Relaxed point defects in Ba2ScInTe5 (Cmc21)

Each is one defect in a periodic cell, named by the atoms that it adds and removes. Nearby atoms may have rearranged, and its site needn't be the most stable one. Unless it was free, the lattice is the bulk crystal's, which may come from another functional.

One Te vacancy (Ba12In6Sc6Te29, charge +2), relaxed in r2SCAN+rVV10:
53
Lattice="-6.7121 -10.0275 0 6.7121 -10.0275 0 0 0 14.1004" pbc="T T T"
Te -2.229 -4.178 0.428
Te 2.244 -4.18 0.431
Te -2.21 -11.251 1.794
Te 2.236 -11.247 1.793
Te 0.012 -1.105 1.783
Sc 0.007 -4.259 2.302
Te -0.001 -7.096 2.55
Te -4.483 -6.973 2.514
Te 4.491 -6.975 2.505
Sc -2.579 -14.213 2.578
Sc 2.598 -14.215 2.576
In -4.481 -11.17 3.468
In 4.501 -11.169 3.47
In 0.012 -11.137 3.504
Te 0.012 -13.945 4.081
Te -2.082 -3.87 4.508
Te 2.098 -3.869 4.508
Ba 0.001 -17.357 5.218
Ba -2.225 -7.384 5.231
Ba 2.229 -7.385 5.229
Te 0.004 -9.961 5.948
Te -4.461 -9.927 5.879
Te 4.468 -9.93 5.882
Ba -2.239 -12.428 7.049
Ba 2.252 -12.427 7.051
Ba 0.007 -2.325 7.121
Te -2.241 -15.862 7.484
Te 2.248 -15.858 7.48
Te 0.004 -5.828 7.495
Te 0.004 -18.944 8.865
Te -2.242 -8.939 8.894
Te 2.251 -8.939 8.897
Sc 0.004 -15.819 9.363
Sc -2.231 -5.818 9.378
Sc 2.232 -5.818 9.375
Te -4.462 -12.996 9.624
Te 0.007 -12.973 9.614
Te 4.481 -12.997 9.624
In -4.487 -8.859 10.555
In 0.003 -8.923 10.57
In 4.495 -8.855 10.557
Te -2.183 -16.153 11.502
Te 2.193 -16.155 11.5
Te 0.003 -6.182 11.457
Ba -2.272 -12.663 12.197
Ba 2.287 -12.66 12.195
Ba 0.009 -2.656 12.261
Te 0.004 -10.173 13.01
Te -4.459 -10.118 12.971
Te 4.47 -10.118 12.973
Ba 0.008 -17.731 14.046
Ba -2.226 -7.622 14.05
Ba 2.228 -7.622 14.051

One Te vacancy (Ba12In6Sc6Te29, charge -2), loosely relaxed in r2SCAN+rVV10:
53
Lattice="-6.7121 -10.0275 0 6.7121 -10.0275 0 0 0 14.1004" pbc="T T T"
Ba 0.045 -17.621 0.034
Ba 2.266 -7.481 0.017
Ba -2.191 -7.538 0.052
Te 0.124 -14.189 0.522
Te 2.272 -4.107 0.542
Te -2.325 -4.059 0.554
Te -1.978 -11.12 1.943
Te 0.088 -1.047 1.919
Sc -2.134 -14.084 2.437
Sc -0.06 -4.058 2.462
Sc 2.232 -14.308 2.589
Te -4.448 -7.121 2.62
Te 4.511 -6.971 2.58
Te 0.054 -6.941 2.585
In 3.983 -10.2 2.768
In 0.808 -11.391 3.247
In -4.316 -11.117 3.456
Te -2.265 -3.803 4.444
Te 2.266 -3.814 4.471
Te -0.048 -14.03 4.582
Ba -2.157 -7.31 5.235
Ba 0 -17.464 5.274
Ba 2.257 -7.373 5.289
Te 0.041 -9.99 5.723
Te 4.471 -9.968 5.726
Te -4.39 -9.905 5.933
Ba -2.161 -12.363 7.01
Ba 2.274 -12.359 6.977
Ba -0.001 -2.306 6.963
Te -2.209 -15.824 7.544
Te 2.278 -15.848 7.539
Te 0.058 -5.763 7.535
Te 0.043 -18.93 8.916
Te -2.142 -8.885 8.897
Te 2.292 -8.911 8.887
Sc 0.037 -15.783 9.406
Sc -2.201 -5.735 9.404
Sc 2.29 -5.716 9.425
Te -4.439 -12.914 9.686
Te 0.025 -12.942 9.665
Te 4.532 -12.918 9.656
In -4.394 -8.86 10.558
In 4.503 -8.887 10.607
In 0.088 -8.844 10.604
Te -2.183 -16.154 11.499
Te 2.277 -16.143 11.483
Te 0.024 -6.096 11.493
Ba 2.267 -12.669 12.283
Ba -2.19 -12.652 12.43
Ba 0.035 -2.594 12.44
Te -4.415 -10.042 13.013
Te 0.079 -10.051 13.065
Te 4.436 -10.06 13.094

One Te vacancy (Ba12In6Sc6Te29, charge -1, atomic moments summing to 0.6 μB), loosely relaxed in r2SCAN+rVV10:
53
Lattice="-6.7121 -10.0275 0 6.7121 -10.0275 0 0 0 14.1004" pbc="T T T"
Ba 0.031 -17.611 0.028
Ba -2.179 -7.552 0.025
Te 0.14 -14.156 0.504
Te -2.294 -4.077 0.521
Te 2.288 -4.09 0.503
Te -2.077 -11.104 1.906
Te -0.005 -1.037 1.906
Sc -2.14 -14.133 2.405
Sc 0.002 -4.08 2.402
Sc 2.264 -14.373 2.492
Te -4.43 -7.138 2.606
Te 0.051 -6.951 2.581
Te 4.495 -6.994 2.578
In 3.988 -10.967 3.203
In 0.607 -11.118 3.253
In -4.396 -11.112 3.471
Te -2.249 -3.762 4.421
Te 2.282 -3.81 4.449
Te 0.069 -13.867 4.478
Ba 0.008 -17.384 5.249
Ba -2.155 -7.317 5.249
Ba 2.272 -7.353 5.266
Te 0.046 -9.946 5.821
Te 4.503 -9.937 5.85
Te -4.411 -9.88 5.927
Ba -2.17 -12.359 7.005
Ba 2.276 -12.356 7.042
Ba 0.037 -2.315 7.005
Te -2.198 -15.811 7.514
Te 2.284 -15.838 7.518
Te 0.056 -5.766 7.52
Te 0.03 -18.93 8.929
Te -2.156 -8.892 8.923
Te 2.286 -8.898 8.902
Sc 0.046 -15.781 9.396
Sc -2.195 -5.742 9.401
Sc 2.293 -5.713 9.407
Te 4.544 -12.928 9.649
Te -4.418 -12.911 9.671
Te 0.023 -12.94 9.655
In 4.494 -8.854 10.615
In -4.415 -8.843 10.576
In 0.082 -8.836 10.619
Te -2.176 -16.125 11.483
Te 2.279 -16.131 11.479
Te 0.036 -6.084 11.481
Ba 2.284 -12.654 12.252
Ba -2.179 -12.621 12.388
Ba 0.042 -2.579 12.384
Te -4.419 -10.039 13.026
Te 4.451 -10.057 13.08
Te 0.106 -10.05 13.077
Ba 2.274 -7.458 14.094

One Ba vacancy (Ba11In6Sc6Te30, charge -2), relaxed in r2SCAN+rVV10:
53
Lattice="-6.7121 -10.0275 0 6.7121 -10.0275 0 0 0 14.1004" pbc="T T T"
Ba -0.003 -17.637 -0.001
Te 0.003 -14.194 0.411
Te -2.223 -4.167 0.415
Te 2.229 -4.17 0.418
Te -2.232 -11.092 1.855
Te 2.244 -11.089 1.854
Te 0.008 -1.093 1.855
Sc -2.224 -14.298 2.327
Sc 2.234 -14.293 2.328
Sc 0.002 -4.22 2.319
Te -4.507 -7.059 2.526
Te 4.501 -7.064 2.528
Te -0.004 -7.051 2.588
In 0.004 -11.293 3.544
In -4.472 -11.123 3.548
In 4.481 -11.12 3.546
Te 0.004 -13.983 4.408
Te -2.236 -3.879 4.37
Te 2.245 -3.878 4.372
Ba -2.364 -7.374 5.205
Ba 2.358 -7.377 5.206
Te 0.002 -9.909 5.904
Te -4.526 -9.936 5.975
Te 4.53 -9.937 5.974
Ba -2.233 -12.439 7.01
Ba 2.239 -12.433 7.016
Ba 0.003 -2.416 7.012
Te -2.235 -15.881 7.51
Te 2.237 -15.878 7.509
Te 0.001 -5.861 7.469
Te -0.001 -18.926 8.854
Te -2.238 -8.952 8.895
Te 2.241 -8.956 8.898
Sc 0.005 -15.833 9.333
Sc -2.26 -5.791 9.351
Sc 2.265 -5.791 9.35
Te -4.472 -12.97 9.625
Te 0.004 -12.973 9.631
Te 4.483 -12.971 9.628
In -4.501 -8.876 10.549
In 0 -8.876 10.564
In 4.501 -8.872 10.554
Te -2.243 -16.178 11.476
Te 2.237 -16.178 11.472
Te -0.001 -6.148 11.451
Ba -2.238 -12.686 12.289
Ba 2.245 -12.685 12.289
Ba 0.005 -2.645 12.283
Te -4.47 -10.109 12.982
Te -0.005 -10.118 12.991
Te 4.465 -10.11 12.984
Ba -2.242 -7.601 14.096
Ba 2.234 -7.602 14.097

One Sc vacancy (Ba12In6Sc5Te30, charge -3), loosely relaxed in r2SCAN+rVV10:
53
Lattice="-6.7121 -10.0275 0 6.7121 -10.0275 0 0 0 14.1004" pbc="T T T"
Te 0.005 -14.215 0.467
Te -2.236 -4.175 0.464
Te 2.244 -4.17 0.467
Te 0.008 -1.058 1.748
Te -2.228 -11.098 1.799
Te 2.243 -11.098 1.8
Sc -2.241 -14.282 2.345
Sc 2.251 -14.282 2.345
Sc 0.006 -4.229 2.325
Te -4.503 -7.069 2.615
Te -0.005 -7.057 2.575
Te 4.499 -7.07 2.613
In -4.494 -11.151 3.45
In 0.005 -11.151 3.483
In 4.505 -11.149 3.45
Te 0.004 -13.877 4.408
Te -2.214 -3.835 4.389
Te 2.221 -3.837 4.387
Ba -2.233 -7.337 5.301
Ba 2.227 -7.339 5.296
Ba 0 -17.276 5.559
Te 0.002 -9.966 5.931
Te -4.459 -9.949 5.883
Te 4.47 -9.946 5.884
Ba -2.26 -12.498 7.037
Ba 2.273 -12.492 7.037
Ba 0.006 -2.369 7.103
Te -2.397 -15.863 7.536
Te 2.392 -15.863 7.548
Te 0.001 -5.775 7.486
Te 0.003 -19.186 8.831
Te -2.229 -8.832 8.876
Te 2.236 -8.837 8.882
Sc -2.165 -5.8 9.466
Sc 2.172 -5.8 9.464
Te -4.441 -12.947 9.635
Te 4.456 -12.948 9.637
Te 0.006 -12.75 9.612
In -0.001 -9.968 10.17
In -4.538 -8.684 10.49
In 4.544 -8.694 10.494
Te 0.002 -6.132 11.469
Te -2.381 -16.165 11.613
Te 2.385 -16.163 11.621
Ba 0.007 -2.695 12.23
Ba -2.233 -12.705 12.293
Ba 2.246 -12.701 12.295
Te -4.472 -10.106 12.878
Te 0 -10.097 12.937
Te 4.474 -10.105 12.886
Ba 0.001 -17.637 14.025
Ba -2.226 -7.626 14.016
Ba 2.224 -7.622 14.016

One Sc vacancy (Ba12In6Sc5Te30, charge -2, atomic moments summing to 0.6 μB), loosely relaxed in r2SCAN+rVV10:
53
Lattice="-6.7121 -10.0275 0 6.7121 -10.0275 0 0 0 14.1004" pbc="T T T"
Te 0 -14.209 0.463
Te -2.241 -4.169 0.47
Te 2.244 -4.171 0.47
Te -2.225 -11.118 1.807
Te 2.242 -11.119 1.805
Te 0.005 -1.088 1.769
Sc -2.239 -14.281 2.35
Sc 2.241 -14.284 2.345
Sc 0.005 -4.239 2.327
Te -4.506 -7.076 2.606
Te -0.005 -7.068 2.556
Te 4.501 -7.073 2.609
In -4.49 -11.157 3.461
In 0.006 -11.153 3.491
In 4.496 -11.159 3.463
Te 0.002 -13.887 4.418
Te -2.238 -3.865 4.402
Te 2.212 -3.86 4.395
Ba -2.229 -7.362 5.261
Ba 2.223 -7.353 5.264
Ba -0.008 -17.295 5.497
Te -4.464 -9.951 5.893
Te -0.009 -9.962 5.935
Te 4.471 -9.946 5.889
Ba -2.264 -12.501 7.031
Ba 2.258 -12.449 7.037
Ba 0.005 -2.391 7.086
Te -2.391 -15.892 7.527
Te 2.402 -15.866 7.544
Te 0.002 -5.798 7.476
Te 0.022 -19.143 8.846
Te -2.222 -8.813 8.877
Te 2.258 -8.833 8.88
Sc -2.143 -5.791 9.494
Sc 2.178 -5.807 9.469
Te -4.447 -12.95 9.634
Te 4.449 -12.938 9.633
Te 0.002 -12.729 9.613
In 0.009 -9.948 10.171
In -4.518 -8.708 10.517
In 4.553 -8.685 10.512
Te 0.012 -6.129 11.46
Te -2.381 -16.145 11.587
Te 2.378 -16.143 11.551
Ba 0.004 -2.691 12.239
Ba -2.234 -12.691 12.304
Ba 2.242 -12.682 12.311
Te -4.478 -10.098 12.911
Te -0.004 -10.062 12.936
Te 4.48 -10.097 12.899
Ba -0.007 -17.626 14.04
Ba -2.236 -7.604 14.013
Ba 2.236 -7.612 14.022

One In vacancy (Ba12In5Sc6Te30, charge -3), relaxed in r2SCAN+rVV10:
53
Lattice="-6.7121 -10.0275 0 6.7121 -10.0275 0 0 0 14.1004" pbc="T T T"
Ba -0.005 -17.648 0.036
Ba -2.243 -7.694 0.07
Ba 2.234 -7.701 0.074
Te 0.003 -14.227 0.425
Te -2.232 -4.241 0.441
Te 2.23 -4.247 0.438
Te 0.007 -1.075 1.796
Te -2.102 -11.153 1.95
Te 2.114 -11.143 1.971
Sc 0.002 -4.211 2.303
Sc -2.137 -14.089 2.431
Sc 2.139 -14.086 2.432
Te -4.468 -7.007 2.578
Te -0.007 -7.045 2.588
Te 4.459 -7.01 2.578
In -4.403 -11.189 3.391
In 4.42 -11.185 3.399
Te 0.001 -13.911 4.441
Te -2.207 -3.876 4.41
Te 2.213 -3.878 4.411
Ba -0.002 -17.321 5.183
Ba -2.201 -7.494 5.225
Ba 2.197 -7.492 5.224
Te -4.54 -9.965 5.856
Te 0.004 -9.97 5.944
Te 4.544 -9.962 5.865
Ba -2.182 -12.385 6.92
Ba 2.187 -12.388 6.918
Ba 0.004 -2.405 7.04
Te -2.26 -15.868 7.49
Te 2.258 -15.868 7.493
Te 0.002 -5.826 7.483
Te -2.248 -9.004 8.809
Te 2.247 -9.004 8.81
Te 0.001 -18.922 8.867
Sc -0.003 -15.807 9.384
Sc -2.239 -5.8 9.365
Sc 2.24 -5.799 9.366
Te -4.446 -12.991 9.635
Te 4.455 -12.991 9.632
Te 0.005 -12.983 9.653
In -4.453 -8.852 10.526
In -0.001 -8.938 10.468
In 4.452 -8.856 10.524
Te -0.001 -6.226 11.432
Te -2.239 -16.167 11.464
Te 2.24 -16.162 11.462
Ba 0.001 -2.693 12.314
Ba -2.255 -12.678 12.391
Ba 2.257 -12.674 12.389
Te -0.007 -10.114 12.935
Te -4.502 -10.1 12.955
Te 4.49 -10.099 12.955

One In vacancy (Ba12In5Sc6Te30, charge -2, atomic moments summing to 0.6 μB), relaxed in r2SCAN+rVV10:
53
Lattice="-6.7121 -10.0275 0 6.7121 -10.0275 0 0 0 14.1004" pbc="T T T"
Ba -0.004 -17.643 0.038
Ba -2.25 -7.699 0.082
Ba 2.243 -7.692 0.076
Te 0.001 -14.212 0.436
Te -2.238 -4.242 0.454
Te 2.244 -4.237 0.454
Te 0.006 -1.087 1.794
Te -2.097 -11.114 1.981
Te 2.113 -11.12 1.976
Sc 0.003 -4.212 2.309
Sc -2.159 -14.064 2.421
Sc 2.159 -14.063 2.421
Te -0.007 -7.051 2.593
Te -4.489 -6.983 2.582
Te 4.48 -6.982 2.579
In -4.411 -11.169 3.399
In 4.421 -11.172 3.4
Te -2.196 -3.868 4.411
Te 2.205 -3.865 4.412
Te 0.004 -13.848 4.452
Ba -0.002 -17.314 5.192
Ba -2.243 -7.45 5.188
Ba 2.239 -7.447 5.184
Te 0.004 -10.048 5.819
Te -4.524 -9.959 5.872
Te 4.526 -9.958 5.87
Ba -2.222 -12.435 6.961
Ba 2.23 -12.439 6.957
Ba 0.003 -2.415 7.007
Te -2.261 -15.878 7.496
Te 2.261 -15.879 7.497
Te -0.001 -5.879 7.473
Te -0.003 -18.939 8.828
Te -2.235 -8.968 8.829
Te 2.224 -8.97 8.825
Sc -0.001 -15.808 9.375
Sc -2.234 -5.795 9.375
Sc 2.234 -5.795 9.376
Te -4.47 -12.994 9.63
Te 0.007 -12.985 9.64
Te 4.48 -12.994 9.631
In -4.484 -8.893 10.521
In -0.005 -8.921 10.518
In 4.475 -8.895 10.516
Te -2.246 -16.2 11.442
Te 2.242 -16.2 11.444
Te -0.003 -6.198 11.442
Ba 0.004 -2.706 12.337
Ba -2.247 -12.69 12.376
Ba 2.255 -12.693 12.379
Te 4.483 -10.113 12.949
Te -4.49 -10.114 12.953
Te -0.001 -10.122 12.964

One interstitial Te atom (Ba12In6Sc6Te31, charge -2), loosely relaxed in r2SCAN+rVV10:
55
Lattice="-6.7121 -10.0275 0 6.7121 -10.0275 0 0 0 14.1004" pbc="T T T"
Ba -2.237 -7.612 0.017
Ba 0.12 -17.878 0.301
Ba 2.146 -7.803 0.268
Te -2.238 -4.221 0.527
Te 0.123 -14.138 0.692
Te 2.113 -4.13 0.674
Te -2.244 -11.141 1.773
Te 2.267 -11.094 1.879
Te -0.033 -1.057 1.868
Sc -2.24 -14.213 2.45
Sc 2.306 -14.19 2.499
Sc -0.065 -4.184 2.488
Te -4.374 -7.027 2.701
Te -0.094 -7.041 2.689
Te 4.473 -7.041 2.755
In -4.45 -11.187 3.468
In -0.034 -11.209 3.466
In 4.474 -11.02 3.568
Te 0.007 -13.873 4.547
Te 2.231 -3.84 4.531
Te -2.235 -3.727 4.529
Ba 0.057 -17.38 5.3
Ba -2.231 -7.427 5.307
Ba 2.182 -7.347 5.294
Te -4.447 -9.955 5.898
Te 0.004 -9.958 5.885
Te 4.48 -9.844 6.03
Ba -2.229 -12.376 7.119
Ba 2.237 -12.308 7.114
Ba 0.011 -2.266 7.117
Te -2.241 -15.808 7.349
Te 2.373 -15.739 7.382
Te -0.139 -5.688 7.369
Te 0.211 -18.917 8.732
Te 1.983 -8.879 8.699
Te -2.246 -8.911 8.859
Sc 0.231 -15.838 9.243
Sc 1.988 -5.807 9.231
Sc -2.231 -5.774 9.396
Te -4.505 -12.997 9.661
Te 0.04 -13.001 9.664
Te 4.475 -12.952 9.728
In 4.449 -9.582 10.194
Te -2.252 -16.539 10.435
In -4.453 -8.851 10.53
In -0.037 -8.847 10.526
Te 2.24 -16.153 11.461
Te 0.008 -6.124 11.466
Ba -2.233 -12.766 12.288
Ba 2.254 -12.673 12.418
Ba -0.007 -2.646 12.412
Te -4.403 -10.134 12.936
Te -0.053 -10.124 12.936
Te 4.48 -10.093 13.032
Te -2.173 -16.025 13.051

One interstitial Ba atom (Ba13In6Sc6Te30, charge +2), loosely relaxed in r2SCAN+rVV10:
55
Lattice="-6.7121 -10.0275 0 6.7121 -10.0275 0 0 0 14.1004" pbc="T T T"
Te -0.132 -14.313 0.357
Te 2.303 -4.308 0.356
Te -2.266 -4.032 0.415
Ba -2.302 -11.776 0.781
Te 2.124 -11.08 1.861
Te 0.027 -1.044 1.85
Sc -2.256 -14.866 2.35
Sc 2.214 -14.146 2.292
Sc -0.018 -4.136 2.293
Te 4.434 -7.516 2.577
Te -4.615 -6.907 2.597
Te 0.05 -6.919 2.561
Te -2.317 -9.453 2.841
In 4.434 -11.111 3.483
In -4.578 -10.979 3.69
In -0.029 -10.97 3.673
Te -0.163 -13.819 4.204
Te 2.363 -3.789 4.216
Te -2.257 -3.847 4.329
Ba -0.03 -17.418 5.3
Ba 2.174 -7.39 5.284
Ba -2.279 -7.291 5.392
Te 4.435 -9.946 5.947
Te -4.581 -9.927 6.183
Te 0.032 -9.929 6.176
Ba 2.265 -12.497 6.939
Ba -2.27 -12.467 6.967
Ba -0.097 -2.461 6.955
Te -2.282 -15.925 7.482
Te 2.185 -15.912 7.529
Te -0.023 -5.881 7.525
Te -0.067 -19.058 8.936
Te -2.277 -9.031 8.853
Te 2.224 -9.032 8.939
Sc -0.065 -15.936 9.365
Te 0.086 -13.078 9.445
Sc 2.219 -5.907 9.365
Sc -2.274 -5.818 9.397
Te -4.624 -13.077 9.451
Te 4.437 -13.029 9.603
In -4.49 -8.873 10.506
In -0.067 -8.883 10.51
In 4.435 -8.974 10.62
Te -2.277 -16.263 11.468
Te 2.173 -16.212 11.459
Te -0.019 -6.195 11.46
Ba -2.266 -12.857 11.642
Ba 2.179 -12.714 12.21
Ba -0.011 -2.699 12.205
Te -4.459 -10.168 12.925
Te -0.115 -10.175 12.935
Te 4.44 -10.213 13.04
Ba -0.016 -17.756 14.022
Ba 2.169 -7.749 14.031
Ba -2.289 -7.395 14.023

One interstitial Sc atom (Ba12In6Sc7Te30, charge +3), relaxed in r2SCAN+rVV10:
55
Lattice="-6.7121 -10.0275 0 6.7121 -10.0275 0 0 0 14.1004" pbc="T T T"
Te 2.247 -4.212 0.325
Te -0.025 -14.12 0.408
Te -2.209 -4.092 0.412
Sc -4.46 -11.596 0.879
Te 2.242 -11.072 1.776
Te -2.194 -10.699 2.101
Te -0.029 -0.701 2.094
Sc 2.241 -14.269 2.264
Sc -2.105 -14.327 2.364
Sc -0.117 -4.276 2.36
Te -4.478 -7.051 2.526
Te 4.436 -7.054 2.536
Te 0.025 -7.036 2.53
In 0.193 -11.221 3.629
In 4.285 -11.216 3.629
In -4.474 -10.99 3.885
Te 2.253 -3.775 4.254
Te 0.025 -13.929 4.379
Te -2.249 -3.899 4.375
Ba -0.01 -17.43 5.207
Ba -2.233 -7.404 5.206
Ba 2.231 -7.355 5.229
Te 0.023 -9.946 5.992
Te 4.454 -9.944 5.991
Te -4.477 -9.857 6.269
Ba -2.212 -12.491 7.027
Ba 2.241 -12.5 7.034
Ba -0.015 -2.465 7.03
Te -2.244 -15.92 7.464
Te 2.239 -15.949 7.495
Te 0.005 -5.893 7.461
Te -0.099 -19.066 8.891
Te -2.135 -9.029 8.891
Te 2.24 -9.034 8.961
Sc -0.038 -15.891 9.344
Sc -2.199 -5.866 9.344
Sc 2.235 -5.876 9.358
Te -4.468 -13.058 9.542
Te 0.054 -13.058 9.546
Te 4.432 -13.06 9.547
In -4.473 -8.722 10.295
In 0.027 -8.925 10.644
In 4.45 -8.932 10.646
Te -2.251 -16.219 11.455
Te 2.237 -16.205 11.469
Te 0.013 -6.19 11.464
Ba -2.149 -12.764 12.021
Ba -0.075 -2.735 12.023
Ba 2.24 -12.642 12.209
Te -4.475 -10.106 12.747
Te -0.083 -10.175 13.062
Te 4.555 -10.178 13.065
Ba -0.019 -17.562 14.03
Ba 2.234 -7.72 14.02
Ba -2.225 -7.531 14.026

One interstitial Sc atom (Ba12In6Sc7Te30, charge +2, atomic moments summing to 0.6 μB), loosely relaxed in r2SCAN+rVV10:
55
Lattice="-6.7121 -10.0275 0 6.7121 -10.0275 0 0 0 14.1004" pbc="T T T"
Te 2.247 -4.391 0.252
Te 0.035 -14.249 0.408
Te -2.274 -4.225 0.402
Sc -4.46 -11.986 1.456
Te 2.243 -11.185 1.816
Te -1.939 -10.857 1.791
Te -0.287 -0.869 1.782
Sc -2.078 -14.394 2.344
Sc 2.241 -14.248 2.301
Sc -0.155 -4.342 2.34
Te -4.479 -7.155 2.586
Te -0.02 -7.105 2.574
Te 4.487 -7.123 2.573
In -4.474 -10.018 3.463
In 0.124 -11.22 3.604
In 4.357 -11.216 3.604
Te 2.247 -3.506 3.993
Te 0.015 -13.944 4.399
Te -2.25 -3.917 4.397
Ba 2.234 -7.22 5.214
Ba -0.034 -17.376 5.344
Ba -2.207 -7.348 5.341
Te 0.052 -9.91 5.958
Te 4.427 -9.91 5.961
Te -4.474 -9.853 6.152
Ba -2.223 -12.412 7.004
Ba -0.004 -2.387 7.003
Ba 2.24 -12.448 7.076
Te 2.24 -15.871 7.533
Te -2.249 -15.834 7.498
Te 0.015 -5.81 7.496
Te 2.24 -8.902 8.811
Te -0.031 -19.04 8.914
Te -2.204 -9.012 8.914
Sc -0.014 -15.871 9.388
Sc -2.218 -5.839 9.39
Sc 2.24 -5.805 9.404
Te -4.469 -12.974 9.571
Te 0.017 -13.038 9.584
Te 4.469 -13.034 9.587
In -4.473 -8.944 10.529
In 0.061 -8.905 10.53
In 4.416 -8.91 10.532
Te 2.241 -16.287 11.482
Te -2.245 -16.223 11.463
Te 0.012 -6.195 11.47
Ba -2.184 -12.748 12.142
Ba -0.043 -2.72 12.145
Ba 2.239 -12.733 12.21
Te -0.008 -10.184 12.92
Te 4.476 -10.185 12.925
Te -4.476 -10.218 13.045
Ba -0.042 -17.678 14.011
Ba -2.198 -7.644 14.014
Ba 2.231 -7.813 14.084

One interstitial In atom (Ba12In7Sc6Te30, charge +3), loosely relaxed in r2SCAN+rVV10:
55
Lattice="-6.7121 -10.0275 0 6.7121 -10.0275 0 0 0 14.1004" pbc="T T T"
Ba 0.234 -17.952 0.026
Ba 1.999 -7.924 0.025
Te -0.026 -14.093 0.438
Te 2.266 -4.058 0.445
Te -2.236 -4.186 0.469
Te 2.208 -11.228 1.8
Te 0.045 -1.199 1.804
Te -2.228 -11.032 1.9
Sc 2.33 -14.304 2.41
Te 4.471 -6.985 2.425
Sc -0.089 -4.274 2.412
Sc -2.235 -13.938 2.616
Te -4.474 -7.083 2.607
Te -0.007 -7.081 2.606
In 4.479 -11.223 3.442
In -4.487 -11.103 3.556
In 0.028 -11.101 3.554
Te -2.236 -3.9 4.436
Te 0.028 -13.873 4.453
Te 2.221 -3.846 4.459
Ba -2.239 -7.435 5.245
Ba 0.004 -17.35 5.287
Ba 2.228 -7.323 5.287
Te 4.474 -9.879 5.804
Te -4.498 -9.926 5.987
Te 0.027 -9.928 5.987
Ba 2.286 -12.377 7.031
Ba -0.041 -2.349 7.033
Ba -2.231 -12.439 7.079
Te 2.297 -15.848 7.455
Te -0.06 -5.821 7.455
Te -2.238 -15.903 7.672
Te 0.014 -18.952 8.866
Te -2.238 -8.932 8.853
Te 2.219 -8.919 8.87
Sc 0.199 -15.814 9.353
Sc -2.241 -5.806 9.416
Sc 2.037 -5.78 9.352
Te -4.551 -12.981 9.56
Te 0.093 -12.989 9.564
Te 4.477 -12.982 9.62
In 4.472 -9.06 10.496
In -4.461 -8.915 10.527
In -0.019 -8.911 10.532
Te -2.243 -16.195 11.247
Te 2.236 -16.213 11.496
Te -0.003 -6.183 11.498
Ba -2.231 -12.624 11.995
Ba 2.262 -12.693 12.23
Ba -0.017 -2.666 12.226
Te -4.386 -10.205 12.927
Te -0.091 -10.209 12.93
Te 4.475 -10.108 13
In -2.24 -15.654 14.017
Ba -2.238 -7.615 14.072

One interstitial In atom (Ba12In7Sc6Te30, charge +1), relaxed in r2SCAN+rVV10:
55
Lattice="-6.7121 -10.0275 0 6.7121 -10.0275 0 0 0 14.1004" pbc="T T T"
Ba 0.136 -18.042 0.358
Te -0.032 -14.245 0.425
Ba 2.106 -8.023 0.379
Te -2.236 -4.172 0.449
Te 2.276 -4.208 0.433
Te 2.22 -11.27 1.835
Te -2.232 -11.133 1.841
Te 0.024 -1.237 1.834
Sc 2.281 -14.325 2.381
Sc -0.034 -4.29 2.381
Sc -2.234 -14.181 2.544
Te -4.37 -7.099 2.672
Te -0.116 -7.092 2.672
Te 4.471 -7.031 2.806
In -4.457 -11.154 3.528
In -0.012 -11.158 3.53
In 4.477 -11.2 3.508
Te 0.047 -13.896 4.429
Te -2.235 -3.899 4.402
Te 2.2 -3.87 4.425
Ba 0.034 -17.383 5.319
Ba -2.24 -7.434 5.338
Ba 2.197 -7.355 5.321
Te 4.476 -9.916 5.899
Te -4.492 -9.961 5.964
Te 0.021 -9.959 5.963
Ba -2.231 -12.412 7.027
Ba 2.284 -12.392 7.023
Ba -0.04 -2.364 7.028
Te -2.24 -15.813 7.362
Te 2.313 -15.817 7.443
Te -0.078 -5.787 7.438
Te -0.015 -18.928 8.86
Te -2.238 -8.93 8.892
Te 2.252 -8.889 8.861
Sc 0.101 -15.735 9.224
Sc 2.127 -5.71 9.228
Sc -2.237 -5.783 9.433
Te 4.476 -12.973 9.636
Te -4.52 -12.901 9.553
Te 0.062 -12.901 9.553
In -4.504 -8.846 10.531
In 0.026 -8.842 10.532
In 4.474 -8.737 10.56
Te -2.24 -15.914 10.926
Te 2.184 -16.164 11.441
Te 0.047 -6.137 11.448
Ba -2.229 -12.592 12.118
Ba 0.003 -2.655 12.245
Ba 2.243 -12.679 12.25
Te -4.418 -10.146 12.933
Te -0.052 -10.141 12.934
Te 4.476 -10.068 12.934
In -2.24 -16.005 13.784
Ba -2.237 -7.575 14.018

One interstitial In atom (Ba12In7Sc6Te30, charge +2, atomic moments summing to 0.6 μB), relaxed in r2SCAN+rVV10:
55
Lattice="-6.7121 -10.0275 0 6.7121 -10.0275 0 0 0 14.1004" pbc="T T T"
Ba 0.19 -17.998 0.193
Ba 2.044 -7.967 0.196
Te -0.036 -14.172 0.436
Te 2.276 -4.141 0.444
Te -2.238 -4.179 0.457
Te 2.217 -11.242 1.817
Te 0.035 -1.213 1.819
Te -2.228 -11.074 1.868
Sc 2.305 -14.31 2.397
Sc -0.067 -4.273 2.397
Sc -2.237 -14.048 2.6
Te -4.418 -7.087 2.642
Te -0.063 -7.079 2.639
Te 4.467 -6.975 2.643
In 4.479 -11.201 3.477
In -4.469 -11.115 3.541
In 0.008 -11.118 3.54
Te 0.041 -13.872 4.45
Te -2.238 -3.893 4.418
Te 2.202 -3.847 4.449
Ba 0.018 -17.359 5.292
Ba -2.239 -7.429 5.293
Ba 2.211 -7.331 5.294
Te 4.473 -9.893 5.856
Te -4.499 -9.937 5.975
Te 0.026 -9.938 5.974
Ba 2.284 -12.384 7.037
Ba -0.043 -2.355 7.04
Ba -2.232 -12.415 7.059
Te -2.237 -15.848 7.497
Te 2.309 -15.834 7.45
Te -0.071 -5.805 7.451
Te 0.001 -18.956 8.855
Te -2.236 -8.933 8.875
Te 2.235 -8.923 8.855
Sc 0.15 -15.782 9.283
Sc 2.088 -5.754 9.286
Sc -2.239 -5.805 9.429
Te -4.535 -12.952 9.557
Te 0.074 -12.954 9.558
Te 4.478 -12.993 9.633
In -4.485 -8.889 10.528
In 0.01 -8.884 10.531
In 4.474 -8.897 10.521
Te -2.237 -16.064 11.043
Te 2.195 -16.202 11.474
Te 0.041 -6.171 11.48
Ba -2.231 -12.621 12.052
Ba 2.252 -12.692 12.234
Ba -0.007 -2.665 12.233
Te -4.4 -10.188 12.925
Te -0.073 -10.186 12.927
Te 4.474 -10.088 12.963
In -2.236 -15.836 13.923
Ba -2.238 -7.602 14.047
